Relaxed structures: Sc(0001) on V2C(110) (ζ-Fe2N structure)

The metal film is strained to fit the substrate, and the learned potential PET-MAD placed it. DFT then relaxed the substrate's upper half and the film's two nearest planes, with the rest of the film rigid.

The substrate's slab alone (36 C and 72 V atoms), relaxed in r2SCAN+rVV10:
108
Lattice="-7.2856 4.994 0 -7.2856 -9.988 0 0 0 30.1735" pbc="T T F"
V -14.273 -4.635 5.5
V -6.988 -4.635 5.5
V -10.632 -2.856 5.5
V -3.346 -2.856 5.5
V -6.988 0.359 5.5
V -3.346 2.138 5.5
C -6.268 -6.311 5.989
C -9.911 -6.175 5.989
C -6.268 -1.317 5.989
C -9.911 -1.181 5.989
C -2.626 -1.181 5.989
C -6.268 3.677 5.989
V -8.106 -7.029 6.362
V -11.749 -5.457 6.363
V -4.463 -5.456 6.363
V -8.106 -2.035 6.362
V -4.463 -0.462 6.363
V -8.106 2.959 6.362
C -7.427 -8.739 7.144
V -9.254 -4.608 7.074
C -11.069 -3.746 7.144
C -7.427 -3.745 7.144
C -3.784 -3.746 7.144
V -12.897 -2.884 7.074
V -5.611 -2.884 7.074
V -9.254 0.386 7.074
V -1.968 0.386 7.074
C -7.427 1.249 7.144
C -3.784 1.248 7.144
V -5.611 2.11 7.074
V -10.301 -7.07 7.968
V -13.944 -5.416 7.967
V -6.658 -5.416 7.967
V -10.301 -2.076 7.968
V -3.015 -2.076 7.968
V -6.658 -0.422 7.967
V -7.798 -7.873 8.883
V -11.441 -4.612 8.883
V -4.155 -4.612 8.883
V -7.798 -2.879 8.883
V -4.155 0.382 8.883
V -7.798 2.115 8.883
V -5.213 -7.112 9.702
V -8.856 -5.373 9.702
V -5.213 -2.118 9.702
V -8.856 -0.379 9.702
V -1.571 -0.379 9.702
V -5.213 2.876 9.702
C -10.691 -6.242 9.756
C -7.049 -6.242 9.756
C -10.691 -1.248 9.756
C -7.049 -1.248 9.756
C -3.406 -1.248 9.756
C -7.048 3.746 9.756
C -8.194 -8.751 10.649
C -8.194 -3.757 10.649
C -11.836 -3.735 10.649
C -4.551 -3.735 10.649
C -8.194 1.237 10.649
C -4.551 1.259 10.649
V -10.016 -7.867 10.708
V -13.659 -4.618 10.709
V -6.374 -4.618 10.709
V -10.016 -2.873 10.708
V -2.731 -2.873 10.708
V -6.373 0.376 10.709
V -7.437 -7.114 11.519
V -11.079 -5.371 11.519
V -7.437 -2.12 11.519
V -11.079 -0.377 11.519
V -3.793 -0.377 11.519
V -7.437 2.874 11.519
V -8.578 -4.577 12.439
V -12.219 -2.915 12.439
V -4.933 -2.915 12.439
V -8.578 0.417 12.439
V -1.292 0.417 12.439
V -4.933 2.079 12.439
V -9.626 -7.105 13.333
C -11.451 -6.239 13.259
C -7.809 -6.246 13.259
V -13.268 -5.382 13.33
V -5.983 -5.382 13.33
V -9.626 -2.111 13.333
V -2.34 -2.111 13.333
C -7.809 -1.252 13.259
C -11.451 -1.245 13.259
C -4.166 -1.245 13.259
V -5.983 -0.388 13.33
C -7.809 3.742 13.259
V -7.123 -7.956 14.037
V -10.766 -4.532 14.04
V -3.48 -4.532 14.04
V -7.123 -2.962 14.037
V -3.48 0.462 14.04
V -7.123 2.032 14.037
C -8.961 -8.673 14.416
C -12.604 -3.815 14.416
C -5.318 -3.815 14.416
C -8.961 -3.679 14.416
C -5.318 1.179 14.416
C -8.961 1.315 14.416
V -8.24 -5.354 14.904
V -11.883 -2.14 14.903
V -4.597 -2.14 14.903
V -8.24 -0.36 14.904
V -0.954 -0.36 14.904
V -4.597 2.854 14.903

The strained film alone (44 Sc atoms), relaxed in r2SCAN+rVV10:
44
Lattice="-7.2856 4.994 0 -7.2856 -9.988 0 0 0 30.1735" pbc="T T F"
Sc -10.631 -6.387 17.305
Sc -7.319 -5.933 17.305
Sc -4.008 -5.48 17.305
Sc -12.618 -3.663 17.305
Sc -9.306 -3.209 17.305
Sc -5.995 -2.755 17.305
Sc -2.683 -2.301 17.305
Sc -7.982 -0.031 17.305
Sc -4.67 0.423 17.305
Sc -1.358 0.877 17.305
Sc -6.657 3.147 17.305
Sc -8.823 -7.165 19.782
Sc -5.511 -6.711 19.782
Sc -14.122 -4.895 19.782
Sc -10.81 -4.441 19.782
Sc -7.498 -3.987 19.782
Sc -4.187 -3.533 19.782
Sc -9.485 -1.263 19.782
Sc -6.174 -0.809 19.782
Sc -2.862 -0.355 19.782
Sc -8.161 1.915 19.782
Sc -4.849 2.369 19.782
Sc -10.605 -6.397 22.345
Sc -7.293 -5.943 22.345
Sc -12.592 -3.673 22.345
Sc -9.28 -3.219 22.345
Sc -5.969 -2.765 22.345
Sc -2.657 -2.311 22.345
Sc -11.268 -0.495 22.345
Sc -7.956 -0.041 22.345
Sc -4.644 0.413 22.345
Sc -1.333 0.867 22.345
Sc -6.631 3.137 22.345
Sc -8.839 -7.153 24.938
Sc -5.527 -6.699 24.938
Sc -14.138 -4.883 24.938
Sc -10.826 -4.429 24.938
Sc -7.514 -3.975 24.938
Sc -4.203 -3.521 24.938
Sc -9.501 -1.251 24.938
Sc -6.19 -0.797 24.938
Sc -2.878 -0.343 24.938
Sc -8.177 1.927 24.938
Sc -4.865 2.381 24.938
